Sc2WN2O2 (P-6m2)

This crystal was modelled from Y2MoN2O2 (P-6m2; itself a randomly generated crystal) by replacing Y by Sc, then replacing Mo by W.

Method
VASP relaxed the cell in PBEsol, with PBE PAW potentials (N, O, Sc_sv, W_sv), a 520 eV cutoff, Gaussian smearing of 0.1 eV. A copy was also relaxed with the machine-learned potential MACE-MPA-0.

Computing times, on virtual CPUs of a shared Intel Xeon server
Method | k-points | One run
PBEsol (VASP) | 13×13×4 | 1.9 min on 1 CPU
LAK (VASP) | 13×13×4 | 5.2 min on 1 CPU
HSE06 (VASP) | 7×7×2 | 5.4 min on 12 CPUs
MACE-MPA-0 | n/a | under 1 s on 1 CPU
One run is the wall time to compute the 7-atom cell from scratch, at fixed geometry with those k-points, plus any analysis of its bands, orbitals and charges, which differs between methods.

A machine-learned potential finds that this structure, once disturbed, distorts and gains at least 194 meV per atom. The density of states is a broadened average over interpolated bands, and can be 20% or more from the value at the Fermi level itself.

Structure
The crystal is hexagonal (P-6m2). Its primitive cell in extended XYZ format, in Å:
7
Lattice="3.2467 0 0 -1.6234 2.8118 0 0 0 9.21" pbc="T T T"
N 0 0 0
N 1.623 0.937 4.605
O 0 0 2.527
O 0 0 6.683
Sc 0 1.875 7.78
Sc 0 1.875 1.43
W 0 0 4.605

Stability
At 0 K, MACE-MPA-0 finds it unstable, with imaginary vibration at the zone centre (down to 269i cm⁻¹).

Properties
Property | PBEsol | MACE-MPA-0
Formation energy (eV/atom) | −1.840 | n/a
Volume per atom (Å³) | 12.01 | 12.47
Density of states at E_F (states/eV per atom) | 0.34 | n/a

It has no band gap in PBEsol, and the states at the Fermi level are mainly W d and Sc d.